Relaxed structures from a DFT study of an adlayer of P(CH3)3 on Cu(111)

They can include metastable forms and reference structures, such as a clean host or a free molecule. Learned potentials proposed many of the starting structures, and made any amorphous part.

A slab (C9Cu64H27P3), relaxed in rev-vdW-DF2 with the first 32 atoms held:
103
Lattice="10.2041 0 0 -5.102 8.837 0 0 0 25" pbc="T T F"
Cu 1.276 0.736 6
Cu 3.826 0.736 6
Cu 6.378 0.736 6
Cu 8.929 0.736 6
Cu 0 2.946 6
Cu 2.551 2.946 6
Cu 5.102 2.946 6
Cu 7.653 2.946 6
Cu -1.276 5.155 6
Cu 1.275 5.155 6
Cu 3.826 5.155 6
Cu 6.378 5.155 6
Cu -2.551 7.364 6
Cu 0 7.364 6
Cu 2.551 7.364 6
Cu 5.102 7.364 6
Cu 0 0 8.083
Cu 2.551 0 8.083
Cu 5.102 0 8.083
Cu 7.653 0 8.083
Cu -1.276 2.209 8.083
Cu 1.275 2.209 8.083
Cu 3.826 2.209 8.083
Cu 6.378 2.209 8.083
Cu -2.551 4.418 8.083
Cu 0 4.418 8.083
Cu 2.551 4.418 8.083
Cu 5.102 4.418 8.083
Cu -3.827 6.628 8.083
Cu -1.276 6.628 8.083
Cu 1.276 6.628 8.083
Cu 3.826 6.628 8.083
Cu -0.037 1.49 10.121
Cu 2.52 1.506 10.123
Cu 7.611 1.495 10.123
Cu -1.31 3.706 10.12
Cu -2.601 5.914 10.124
Cu -1.316 8.12 10.115
Cu 1.246 8.111 10.122
Cu 5.063 1.517 10.154
Cu 1.244 3.728 10.168
Cu 3.815 3.699 10.192
Cu 6.316 3.702 10.165
Cu -0.02 5.899 10.159
Cu 2.495 5.894 10.188
Cu 5.053 5.94 10.193
Cu -3.889 8.112 10.162
Cu 3.807 8.105 10.175
Cu 6.339 0.732 12.145
Cu 1.241 0.792 12.147
Cu 3.762 0.748 12.161
Cu 8.869 0.781 12.166
Cu -0.06 2.96 12.162
Cu 2.506 2.971 12.201
Cu 7.621 2.98 12.16
Cu -1.363 5.184 12.151
Cu 3.777 5.189 12.23
Cu 6.323 5.194 12.2
Cu -2.586 7.392 12.167
Cu -0.061 7.413 12.158
Cu 2.496 7.388 12.199
Cu 5.079 2.946 12.396
Cu 1.187 5.174 12.4
Cu 5.056 7.432 12.457
H 1.207 1.357 14.65
P 5.371 2.474 14.607
P 0.672 5.223 14.62
H 6.888 0.571 14.696
H -1.741 4.924 14.709
P 5.383 7.942 14.678
H -0.221 7.456 14.849
H -2.428 7.599 14.795
H 3.942 0.546 14.892
H 7.734 2.107 14.945
H -0.532 1.363 14.978
H -0.874 3.422 15.078
C 0.41 0.857 15.22
C 6.834 1.54 15.212
H 1.512 7.417 15.203
H 3.094 2.036 15.33
C -0.891 4.502 15.265
H 4.947 4.773 15.319
C 4.043 1.502 15.423
H 2.87 4.503 15.412
H -3.306 6.195 15.428
C 0.565 6.894 15.371
C -3.274 7.288 15.425
C 5.512 3.93 15.73
H 3.742 6.411 15.7
H 1.599 3.315 15.777
H 6.571 4.215 15.774
C 1.842 4.385 15.77
C 4.139 7.404 15.934
H 3.308 8.121 15.92
H 0.608 0.914 16.305
H 6.781 1.397 16.306
H -0.996 4.699 16.347
H 4.274 1.325 16.488
H 0.345 6.838 16.451
H -3.142 7.662 16.455
H 5.163 3.695 16.749
H 1.749 4.779 16.796
H 4.583 7.399 16.942

A slab (C9Cu64H27P3), relaxed in rev-vdW-DF2 with the first 32 atoms held:
103
Lattice="10.2041 0 0 -5.102 8.837 0 0 0 25" pbc="T T F"
Cu 1.276 0.736 6
Cu 3.826 0.736 6
Cu 6.378 0.736 6
Cu 8.929 0.736 6
Cu 0 2.946 6
Cu 2.551 2.946 6
Cu 5.102 2.946 6
Cu 7.653 2.946 6
Cu -1.276 5.155 6
Cu 1.275 5.155 6
Cu 3.826 5.155 6
Cu 6.378 5.155 6
Cu -2.551 7.364 6
Cu 0 7.364 6
Cu 2.551 7.364 6
Cu 5.102 7.364 6
Cu 0 0 8.083
Cu 2.551 0 8.083
Cu 5.102 0 8.083
Cu 7.653 0 8.083
Cu -1.276 2.209 8.083
Cu 1.275 2.209 8.083
Cu 3.826 2.209 8.083
Cu 6.378 2.209 8.083
Cu -2.551 4.418 8.083
Cu 0 4.418 8.083
Cu 2.551 4.418 8.083
Cu 5.102 4.418 8.083
Cu -3.827 6.628 8.083
Cu -1.276 6.628 8.083
Cu 1.276 6.628 8.083
Cu 3.826 6.628 8.083
Cu -0.032 1.487 10.128
Cu -1.313 3.7 10.114
Cu 6.328 3.692 10.122
Cu -2.596 5.919 10.117
Cu -0.034 5.918 10.114
Cu 2.525 5.915 10.128
Cu -1.308 8.142 10.122
Cu 2.507 1.53 10.184
Cu 5.085 1.485 10.17
Cu 7.609 1.474 10.162
Cu 1.252 3.698 10.166
Cu 3.757 3.695 10.184
Cu 5.062 5.936 10.169
Cu -3.883 8.116 10.169
Cu 1.254 8.141 10.162
Cu 3.823 8.105 10.194
Cu -0.089 2.954 12.149
Cu -1.323 5.185 12.139
Cu 1.228 5.233 12.147
Cu 6.348 5.156 12.143
Cu -2.563 7.393 12.142
Cu 8.918 0.742 12.199
Cu 1.223 0.771 12.2
Cu 3.752 0.784 12.19
Cu 5.027 2.992 12.191
Cu 7.601 2.982 12.16
Cu 3.776 5.192 12.2
Cu -0.054 7.397 12.16
Cu 2.544 7.376 12.2
Cu 6.338 0.763 12.337
Cu 2.428 3.022 12.514
Cu 5.128 7.355 12.537
P 6.418 0.735 14.581
H -0.739 3.861 14.601
H 0.149 5.392 14.578
P 1.674 3.484 14.71
H 7.085 4.825 14.699
P 5.902 6.932 14.72
H -1.886 7.019 14.691
H 8.771 1.231 14.936
H 5.351 4.561 14.926
H -2.564 8.635 14.931
H 2.042 7.282 14.953
H 4.099 1.067 15.136
H 4.99 2.596 15.124
C 0.106 4.401 15.05
H 7.743 2.651 15.208
C 6.194 5.187 15.235
H 3.13 5.348 15.207
H 0.304 7.484 15.244
C -2.658 7.588 15.233
H 0.768 1.312 15.258
C 7.834 1.572 15.397
C 1.29 7.936 15.416
C 5.03 1.55 15.452
C 1.362 2.044 15.818
C 2.787 4.483 15.788
H 2.308 1.579 16.118
H 3.658 3.891 16.09
H -0.036 4.499 16.141
H 3.886 7.066 16.127
H 4.775 8.602 16.131
C 4.885 7.512 16.157
H 6.352 5.119 16.326
H -2.515 7.481 16.323
H 7.842 1.385 16.485
H 5.142 1.494 16.549
H 1.47 8.033 16.5
H 0.815 2.356 16.722
H 2.256 4.824 16.692
H 5.378 7.225 17.101

A slab (C9Cu64H27P3), relaxed in rev-vdW-DF2 with the first 32 atoms held:
103
Lattice="10.2041 0 0 -5.102 8.837 0 0 0 25" pbc="T T F"
Cu 1.276 0.736 6
Cu 3.826 0.736 6
Cu 6.378 0.736 6
Cu 8.929 0.736 6
Cu 0 2.946 6
Cu 2.551 2.946 6
Cu 5.102 2.946 6
Cu 7.653 2.946 6
Cu -1.276 5.155 6
Cu 1.275 5.155 6
Cu 3.826 5.155 6
Cu 6.378 5.155 6
Cu -2.551 7.364 6
Cu 0 7.364 6
Cu 2.551 7.364 6
Cu 5.102 7.364 6
Cu 0 0 8.083
Cu 2.551 0 8.083
Cu 5.102 0 8.083
Cu 7.653 0 8.083
Cu -1.276 2.209 8.083
Cu 1.275 2.209 8.083
Cu 3.826 2.209 8.083
Cu 6.378 2.209 8.083
Cu -2.551 4.418 8.083
Cu 0 4.418 8.083
Cu 2.551 4.418 8.083
Cu 5.102 4.418 8.083
Cu -3.827 6.628 8.083
Cu -1.276 6.628 8.083
Cu 1.276 6.628 8.083
Cu 3.826 6.628 8.083
Cu -0.035 1.497 10.12
Cu -1.325 3.706 10.124
Cu -0.042 5.911 10.115
Cu 2.521 5.902 10.123
Cu -3.864 8.119 10.121
Cu -1.307 8.134 10.122
Cu 3.783 8.123 10.123
Cu 2.518 1.52 10.168
Cu 5.089 1.491 10.189
Cu 7.591 1.494 10.163
Cu 1.255 3.69 10.16
Cu 3.769 3.686 10.189
Cu 6.327 3.732 10.194
Cu -2.615 5.903 10.164
Cu 5.082 5.896 10.176
Cu 1.236 8.144 10.152
Cu -2.586 7.42 12.145
Cu 2.512 7.361 12.148
Cu 1.214 0.753 12.161
Cu 3.778 0.764 12.199
Cu 8.895 0.772 12.161
Cu -0.089 2.976 12.151
Cu 5.05 2.983 12.229
Cu 7.598 2.989 12.198
Cu -1.313 5.184 12.17
Cu 1.212 5.205 12.157
Cu 3.77 5.18 12.201
Cu -0.066 7.376 12.161
Cu 5.04 7.41 12.167
Cu 6.352 0.738 12.376
Cu 2.462 2.966 12.41
Cu 6.329 5.226 12.47
P 6.619 0.301 14.589
P 1.934 3.042 14.63
H -2.671 8.035 14.632
H -0.482 2.78 14.696
P 6.639 5.769 14.693
H 3.032 7.239 14.735
H 1.057 5.285 14.813
H -1.169 5.43 14.802
H -4.414 8.022 14.931
H 0.111 7.209 14.95
H 3.87 8.779 14.993
H 0.356 1.266 15.085
H 6.181 2.616 15.212
H 2.786 5.237 15.182
C -3.469 7.535 15.199
C 2.965 8.212 15.241
H -0.783 8.708 15.231
C 0.354 2.347 15.264
C 1.834 4.725 15.352
C 0.17 8.203 15.413
H 4.114 2.342 15.495
H -2.039 4.068 15.536
C -2.008 5.159 15.46
C 6.758 1.798 15.654
H 7.815 2.094 15.664
H 2.844 1.143 15.825
C 3.076 2.216 15.817
H 5.029 4.235 15.769
H 4.559 5.942 15.93
C 5.404 5.243 15.965
H 0.242 2.554 16.343
H -3.29 7.617 16.286
H 2.885 8.08 16.334
H 1.606 4.69 16.431
H -1.864 5.596 16.462
H 0.351 8.109 16.497
H 6.43 1.603 16.688
H 2.946 2.615 16.836
H 5.851 5.282 16.972

A slab (C12Cu64H36P4), relaxed in rev-vdW-DF2 with the first 32 atoms held:
116
Lattice="10.2041 0 0 -5.102 8.837 0 0 0 25" pbc="T T F"
Cu 1.276 0.736 6
Cu 3.826 0.736 6
Cu 6.378 0.736 6
Cu 8.929 0.736 6
Cu 0 2.946 6
Cu 2.551 2.946 6
Cu 5.102 2.946 6
Cu 7.653 2.946 6
Cu -1.276 5.155 6
Cu 1.275 5.155 6
Cu 3.826 5.155 6
Cu 6.378 5.155 6
Cu -2.551 7.364 6
Cu 0 7.364 6
Cu 2.551 7.364 6
Cu 5.102 7.364 6
Cu 0 0 8.083
Cu 2.551 0 8.083
Cu 5.102 0 8.083
Cu 7.653 0 8.083
Cu -1.276 2.209 8.083
Cu 1.275 2.209 8.083
Cu 3.826 2.209 8.083
Cu 6.378 2.209 8.083
Cu -2.551 4.418 8.083
Cu 0 4.418 8.083
Cu 2.551 4.418 8.083
Cu 5.102 4.418 8.083
Cu -3.827 6.628 8.083
Cu -1.276 6.628 8.083
Cu 1.276 6.628 8.083
Cu 3.826 6.628 8.083
Cu 2.518 1.493 10.147
Cu 5.068 1.486 10.145
Cu 7.62 1.491 10.14
Cu 3.785 3.697 10.133
Cu 6.338 3.706 10.138
Cu -2.589 5.917 10.141
Cu -0.032 5.912 10.143
Cu 5.066 5.914 10.135
Cu -3.859 8.129 10.136
Cu -1.306 8.123 10.147
Cu -0.034 1.52 10.177
Cu -1.297 3.697 10.168
Cu 1.219 3.691 10.176
Cu 2.518 5.929 10.16
Cu 1.268 8.105 10.188
Cu 3.78 8.111 10.16
Cu 1.24 0.762 12.203
Cu 3.784 0.761 12.223
Cu 6.329 0.766 12.209
Cu 8.879 0.769 12.17
Cu 2.511 2.967 12.204
Cu 5.052 2.964 12.208
Cu 7.572 2.973 12.175
Cu -1.339 5.214 12.184
Cu 1.228 5.186 12.174
Cu 3.805 5.152 12.168
Cu 6.337 5.18 12.214
Cu -2.591 7.399 12.226
Cu -0.051 7.394 12.211
Cu 5.096 7.385 12.173
Cu -0.076 2.994 12.395
Cu 2.541 7.372 12.381
P -0.413 3.197 14.633
P 2.918 7.179 14.609
H 2.539 4.778 14.935
H 9.471 0.254 14.956
H 7.907 1.657 14.951
H -1.238 5.447 15.027
H 5.276 7.575 14.993
H 7.42 3.357 15.059
H 4.253 5.214 15.051
H 0.533 5.387 15.08
H 1.078 1.341 15.245
H 5.414 1.822 15.269
H 3.929 2.75 15.273
C 3.235 5.522 15.34
H 0.574 7.49 15.273
C 4.351 8.065 15.333
C 8.196 2.634 15.355
C -0.377 4.867 15.392
H 6.652 0.096 15.555
H 1.782 2.921 15.599
C 1.545 7.84 15.645
C 0.856 2.336 15.652
C 4.541 2.074 15.887
H 3.963 1.154 16.08
H 3.162 5.563 16.44
H -3.157 6.819 16.401
H 4.308 8.073 16.435
H 8.263 2.598 16.455
H -0.412 4.793 16.492
H 0.541 2.246 16.705
H 1.674 7.562 16.704
H -1.715 7.656 17.014
C -2.586 7.052 17.312
P 5.075 2.925 17.439
H -2.235 6.107 17.757
H 6.812 1.242 17.884
H 2.796 3.726 17.889
H 4.755 6.385 18.166
H 5.199 0.591 18.294
C 5.838 1.488 18.331
H 2.933 2 18.321
C 3.455 2.971 18.342
P -3.64 8.01 18.493
C 5.402 6.663 19.01
H 5.941 5.758 19.334
H 6.01 1.762 19.383
H 3.631 3.263 19.389
H 4.764 7.021 19.831
H -1.653 8.643 19.79
C -2.519 7.99 19.969
H -2.158 6.973 20.194
H -3.057 8.38 20.845

A slab (C12Cu64H36P4), relaxed in rev-vdW-DF2 with the first 32 atoms held:
116
Lattice="10.2041 0 0 -5.102 8.837 0 0 0 25" pbc="T T F"
Cu 1.276 0.736 6
Cu 3.826 0.736 6
Cu 6.378 0.736 6
Cu 8.929 0.736 6
Cu 0 2.946 6
Cu 2.551 2.946 6
Cu 5.102 2.946 6
Cu 7.653 2.946 6
Cu -1.276 5.155 6
Cu 1.275 5.155 6
Cu 3.826 5.155 6
Cu 6.378 5.155 6
Cu -2.551 7.364 6
Cu 0 7.364 6
Cu 2.551 7.364 6
Cu 5.102 7.364 6
Cu 0 0 8.083
Cu 2.551 0 8.083
Cu 5.102 0 8.083
Cu 7.653 0 8.083
Cu -1.276 2.209 8.083
Cu 1.275 2.209 8.083
Cu 3.826 2.209 8.083
Cu 6.378 2.209 8.083
Cu -2.551 4.418 8.083
Cu 0 4.418 8.083
Cu 2.551 4.418 8.083
Cu 5.102 4.418 8.083
Cu -3.827 6.628 8.083
Cu -1.276 6.628 8.083
Cu 1.276 6.628 8.083
Cu 3.826 6.628 8.083
Cu 2.505 1.495 10.129
Cu 5.063 1.501 10.114
Cu 7.625 1.494 10.113
Cu 6.335 3.722 10.12
Cu -0.039 5.905 10.128
Cu 1.238 8.114 10.116
Cu 3.804 8.111 10.124
Cu -0.037 1.511 10.172
Cu -1.295 3.696 10.17
Cu 1.204 3.685 10.188
Cu 3.772 3.726 10.164
Cu -2.585 5.945 10.179
Cu 2.521 5.894 10.164
Cu 5.041 5.907 10.166
Cu -3.831 8.112 10.188
Cu -1.328 8.115 10.166
Cu 3.78 0.811 12.144
Cu 6.326 0.765 12.139
Cu 7.564 2.964 12.129
Cu 8.86 0.738 12.154
Cu 1.232 0.77 12.204
Cu 2.461 2.959 12.196
Cu 5.053 2.98 12.167
Cu -1.32 5.194 12.191
Cu 1.187 5.155 12.194
Cu 6.35 5.209 12.177
Cu -0.01 7.376 12.153
Cu 2.506 7.405 12.165
Cu 5.078 7.413 12.194
Cu 3.768 5.188 12.339
Cu -0.118 2.937 12.515
Cu -2.526 7.431 12.532
H 4.807 0.997 14.581
H 6.854 2.834 14.642
P 3.653 5.225 14.583
H 0.595 8.306 14.633
P -0.942 2.583 14.682
H 7.655 4.412 14.7
P -1.818 7.926 14.737
H 7.931 0.568 14.789
H 2.821 2.973 14.949
H 1.316 5.86 14.874
H 1.798 0.972 15.032
H 5.237 6.982 15.026
C 4.848 0.013 15.069
H 9.639 0.188 15.077
C 7.671 3.399 15.12
H 2.425 7.208 15.186
C 8.841 0.899 15.312
H 4.561 3.101 15.278
H 5.948 5.383 15.305
C 3.589 3.594 15.427
C 2.261 6.136 15.364
C 5.055 5.996 15.473
H -0.855 5.846 15.554
C 2.135 0.164 15.697
H 0.447 4.199 15.911
C -1.555 6.579 15.973
H -3.838 8.425 16.029
C 0.105 3.175 16.094
H 4.986 0.126 16.159
H 0.986 2.533 16.204
H 7.529 3.432 16.213
H -2.494 6.07 16.216
H 8.662 0.929 16.402
H 3.382 3.699 16.506
H 2.211 5.947 16.45
H 2.642 0.587 16.581
H 4.863 6.087 16.555
H -1.131 6.998 16.9
H -0.481 3.148 17.027
H 5.196 2.202 17.526
H 6.725 1.576 18.172
C 5.835 2.173 18.42
H 4.023 4.652 18.648
P 6.343 3.894 18.874
H 5.287 1.675 19.237
C 4.715 4.527 19.493
H 4.856 5.512 19.96
H 4.258 3.844 20.228
H 8.098 2.996 20.323
C 7.158 3.537 20.499
H 7.404 4.482 21.004
H 6.516 2.933 21.161

A slab (C12Cu64H36P4), relaxed in rev-vdW-DF2 with the first 32 atoms held:
116
Lattice="10.2041 0 0 -5.102 8.837 0 0 0 25" pbc="T T F"
Cu 1.276 0.736 6
Cu 3.826 0.736 6
Cu 6.378 0.736 6
Cu 8.929 0.736 6
Cu 0 2.946 6
Cu 2.551 2.946 6
Cu 5.102 2.946 6
Cu 7.653 2.946 6
Cu -1.276 5.155 6
Cu 1.275 5.155 6
Cu 3.826 5.155 6
Cu 6.378 5.155 6
Cu -2.551 7.364 6
Cu 0 7.364 6
Cu 2.551 7.364 6
Cu 5.102 7.364 6
Cu 0 0 8.083
Cu 2.551 0 8.083
Cu 5.102 0 8.083
Cu 7.653 0 8.083
Cu -1.276 2.209 8.083
Cu 1.275 2.209 8.083
Cu 3.826 2.209 8.083
Cu 6.378 2.209 8.083
Cu -2.551 4.418 8.083
Cu 0 4.418 8.083
Cu 2.551 4.418 8.083
Cu 5.102 4.418 8.083
Cu -3.827 6.628 8.083
Cu -1.276 6.628 8.083
Cu 1.276 6.628 8.083
Cu 3.826 6.628 8.083
Cu 2.519 1.487 10.132
Cu -1.325 3.691 10.126
Cu 1.237 3.7 10.113
Cu -0.048 5.917 10.127
Cu 2.511 5.919 10.109
Cu 5.075 5.911 10.128
Cu 1.243 8.14 10.123
Cu -0.046 1.474 10.16
Cu 5.058 1.527 10.184
Cu 7.632 1.486 10.17
Cu 3.805 3.691 10.162
Cu 6.309 3.692 10.179
Cu -2.59 5.935 10.169
Cu -3.83 8.104 10.192
Cu -1.334 8.114 10.169
Cu 3.801 8.143 10.16
Cu 1.233 5.177 12.146
Cu 3.757 5.216 12.131
Cu -0.016 7.405 12.143
Cu 1.261 0.745 12.197
Cu 3.772 0.765 12.2
Cu 6.3 0.78 12.197
Cu -0.044 2.979 12.159
Cu 2.466 2.963 12.156
Cu 7.573 2.99 12.194
Cu -1.318 5.145 12.16
Cu 6.33 5.185 12.192
Cu 2.5 7.392 12.161
Cu 5.085 7.378 12.184
Cu 8.885 0.764 12.332
Cu 4.988 3.01 12.514
Cu -2.529 7.34 12.549
H 0.667 6.633 14.494
P 8.868 0.875 14.572
H 3.475 5.809 14.641
P 4.343 3.546 14.706
H -0.213 5.109 14.709
H 5.241 5.806 14.749
H 1.939 3.797 14.79
P -1.739 7.02 14.769
H 8.221 3.209 14.873
H 4.252 0.421 14.965
H 0.991 0.468 15.044
H 6.512 0.453 14.992
H 2.388 2.107 15.081
C 4.333 5.334 15.143
C -0.139 6.146 15.065
H -0.253 2.945 15.153
H 5.126 7.832 15.231
C 2.649 3.144 15.32
H 2.401 7.846 15.263
C 7.449 0.092 15.437
C -1.255 2.538 15.351
C 0.053 0.069 15.451
C -1.359 8.582 15.668
H -2.926 5.133 15.777
H 2.815 0.219 16.008
H 6.403 3.16 15.985
C 5.345 2.913 16.131
C -2.696 6.156 16.099
H 0.085 6.174 16.146
H 5.254 1.825 16.214
H 4.264 5.47 16.236
H -3.633 6.681 16.313
H -1.425 2.48 16.44
H 2.583 3.314 16.409
H 0.001 0.236 16.541
H 7.467 0.298 16.521
H -0.723 8.378 16.544
H -2.086 6.124 17.017
H 4.991 3.375 17.067
H 2.311 6.182 17.331
H 0.292 4.075 17.551
C 2.266 6.253 18.427
C 0.306 4.242 18.637
H 2.633 7.251 18.713
H 2.931 5.489 18.863
H -0.657 3.897 19.043
P 0.513 6.049 18.984
H 1.117 3.641 19.08
C 0.789 5.97 20.814
H 1.569 5.239 21.082
H 1.087 6.961 21.184
H -0.148 5.691 21.316

A slab (C12Cu64H36P4), relaxed in rev-vdW-DF2 with the first 32 atoms held:
116
Lattice="10.2041 0 0 -5.102 8.837 0 0 0 25" pbc="T T F"
Cu 1.276 0.736 6
Cu 3.826 0.736 6
Cu 6.378 0.736 6
Cu 8.929 0.736 6
Cu 0 2.946 6
Cu 2.551 2.946 6
Cu 5.102 2.946 6
Cu 7.653 2.946 6
Cu -1.276 5.155 6
Cu 1.275 5.155 6
Cu 3.826 5.155 6
Cu 6.378 5.155 6
Cu -2.551 7.364 6
Cu 0 7.364 6
Cu 2.551 7.364 6
Cu 5.102 7.364 6
Cu 0 0 8.083
Cu 2.551 0 8.083
Cu 5.102 0 8.083
Cu 7.653 0 8.083
Cu -1.276 2.209 8.083
Cu 1.275 2.209 8.083
Cu 3.826 2.209 8.083
Cu 6.378 2.209 8.083
Cu -2.551 4.418 8.083
Cu 0 4.418 8.083
Cu 2.551 4.418 8.083
Cu 5.102 4.418 8.083
Cu -3.827 6.628 8.083
Cu -1.276 6.628 8.083
Cu 1.276 6.628 8.083
Cu 3.826 6.628 8.083
Cu 2.519 1.487 10.132
Cu -1.324 3.691 10.126
Cu 1.237 3.7 10.112
Cu -0.048 5.917 10.127
Cu 2.511 5.919 10.109
Cu 5.075 5.911 10.128
Cu 1.243 8.14 10.122
Cu -0.046 1.474 10.16
Cu 5.059 1.527 10.184
Cu 7.633 1.485 10.17
Cu 3.805 3.691 10.162
Cu 6.309 3.692 10.179
Cu -2.589 5.935 10.169
Cu -3.83 8.104 10.192
Cu -1.334 8.114 10.169
Cu 3.801 8.142 10.16
Cu 1.234 5.177 12.146
Cu 3.758 5.216 12.131
Cu -0.016 7.405 12.143
Cu 1.262 0.745 12.197
Cu 3.773 0.765 12.199
Cu 6.301 0.78 12.196
Cu -0.043 2.978 12.158
Cu 2.466 2.963 12.156
Cu 7.574 2.989 12.193
Cu -1.318 5.145 12.159
Cu 6.331 5.185 12.191
Cu 2.5 7.391 12.16
Cu 5.086 7.378 12.183
Cu 8.886 0.764 12.331
Cu 4.989 3.01 12.512
Cu -2.529 7.34 12.547
H 0.67 6.633 14.488
P 8.868 0.874 14.57
H 3.483 5.811 14.641
P 4.348 3.545 14.703
H -0.209 5.11 14.712
H 5.249 5.804 14.745
H 1.944 3.802 14.791
P -1.735 7.02 14.766
H 8.222 3.208 14.87
H 4.253 0.422 14.959
H 0.991 0.468 15.043
H 6.512 0.452 14.989
H 2.39 2.11 15.077
H -0.251 2.945 15.148
C 4.341 5.333 15.141
C -0.134 6.148 15.063
H 5.127 7.832 15.231
C -1.253 2.538 15.348
C 2.653 3.145 15.319
H 2.403 7.845 15.262
C 7.449 0.092 15.435
C 0.054 0.068 15.45
C -1.357 8.584 15.663
H -2.919 5.133 15.778
H 2.817 0.221 16.003
H 6.407 3.158 15.981
C 5.35 2.911 16.128
C -2.69 6.157 16.098
H 0.091 6.181 16.143
H 5.258 1.823 16.211
H 4.275 5.469 16.234
H -3.628 6.681 16.312
H -1.423 2.481 16.437
H 2.589 3.312 16.408
H 0 0.236 16.541
H 7.467 0.298 16.519
H -0.72 8.382 16.54
H -2.08 6.128 17.016
H 4.996 3.373 17.064
H 2.334 6.206 17.312
H 0.322 4.089 17.518
C 2.294 6.266 18.409
C 0.343 4.244 18.607
H 2.657 7.262 18.702
H 2.964 5.501 18.835
H 1.161 3.642 19.036
H -0.615 3.89 19.015
P 0.545 6.048 18.972
C 0.832 5.95 20.799
H 1.613 5.216 21.055
H 1.132 6.937 21.178
H -0.103 5.666 21.304

A slab (C12Cu64H36P4), relaxed in rev-vdW-DF2 with the first 32 atoms held:
116
Lattice="10.2041 0 0 -5.102 8.837 0 0 0 25" pbc="T T F"
Cu 1.276 0.736 6
Cu 3.826 0.736 6
Cu 6.378 0.736 6
Cu 8.929 0.736 6
Cu 0 2.946 6
Cu 2.551 2.946 6
Cu 5.102 2.946 6
Cu 7.653 2.946 6
Cu -1.276 5.155 6
Cu 1.275 5.155 6
Cu 3.826 5.155 6
Cu 6.378 5.155 6
Cu -2.551 7.364 6
Cu 0 7.364 6
Cu 2.551 7.364 6
Cu 5.102 7.364 6
Cu 0 0 8.083
Cu 2.551 0 8.083
Cu 5.102 0 8.083
Cu 7.653 0 8.083
Cu -1.276 2.209 8.083
Cu 1.275 2.209 8.083
Cu 3.826 2.209 8.083
Cu 6.378 2.209 8.083
Cu -2.551 4.418 8.083
Cu 0 4.418 8.083
Cu 2.551 4.418 8.083
Cu 5.102 4.418 8.083
Cu -3.827 6.628 8.083
Cu -1.276 6.628 8.083
Cu 1.276 6.628 8.083
Cu 3.826 6.628 8.083
Cu -0.032 1.487 10.131
Cu -1.315 3.7 10.111
Cu 6.328 3.691 10.125
Cu -2.6 5.918 10.126
Cu -0.04 5.92 10.109
Cu 2.524 5.912 10.128
Cu -1.309 8.141 10.123
Cu 2.508 1.527 10.184
Cu 5.081 1.485 10.172
Cu 7.606 1.473 10.161
Cu 1.254 3.692 10.161
Cu 3.758 3.692 10.18
Cu 5.063 5.934 10.169
Cu -3.885 8.114 10.169
Cu 1.25 8.143 10.162
Cu 3.823 8.104 10.191
Cu -1.318 5.178 12.142
Cu 1.208 5.217 12.128
Cu -2.566 7.407 12.146
Cu 8.914 0.744 12.194
Cu 1.222 0.766 12.2
Cu 3.749 0.781 12.2
Cu -0.086 2.963 12.152
Cu 5.021 2.99 12.195
Cu 7.608 2.978 12.156
Cu 6.334 5.144 12.158
Cu 3.778 5.185 12.193
Cu -0.052 7.394 12.161
Cu 2.536 7.379 12.185
Cu 6.332 0.765 12.338
Cu 2.435 3.011 12.516
Cu 5.127 7.34 12.544
H -1.865 6.636 14.531
P 6.328 0.886 14.579
H 0.865 5.797 14.594
P 1.76 3.548 14.698
H -0.648 3.716 14.715
H -2.736 5.1 14.654
H 2.626 5.822 14.782
P 5.93 6.996 14.759
H 5.669 3.214 14.885
H 1.708 0.397 14.982
H 3.978 0.446 15.018
H 8.661 0.436 14.976
H -0.147 2.06 15.106
C 1.709 5.336 15.133
C -2.678 6.118 15.063
H 7.405 2.967 15.15
C 0.07 3.116 15.296
H 2.562 7.84 15.28
H -0.119 7.855 15.34
C 7.732 0.085 15.443
C 6.409 2.551 15.356
C 4.919 0.108 15.47
H 4.686 5.118 15.707
C -3.905 8.551 15.675
H 0.267 0.184 16.017
H 3.818 3.184 15.995
C 2.761 2.929 16.131
H -2.461 6.081 16.145
C 4.945 6.123 16.062
H 2.678 1.84 16.213
H 1.572 5.464 16.219
H 4.022 6.668 16.288
H 6.251 2.494 16.447
H -0.034 3.354 16.369
H 7.733 0.311 16.524
H 4.94 0.358 16.544
H -3.267 8.345 16.551
H 5.546 6.037 16.982
H 2.392 3.387 17.064
H 1.358 7.566 18
H -1.518 8.045 18.273
P -0.354 5.912 18.578
H 2.087 6.116 18.72
C 1.245 6.821 18.8
H -2.546 6.867 19.119
C -1.524 7.268 19.052
H 1.299 7.331 19.776
H -1.256 7.728 20.017
H 0.409 4.168 20.117
C -0.364 4.948 20.159
H -1.337 4.45 20.279
H -0.179 5.587 21.038
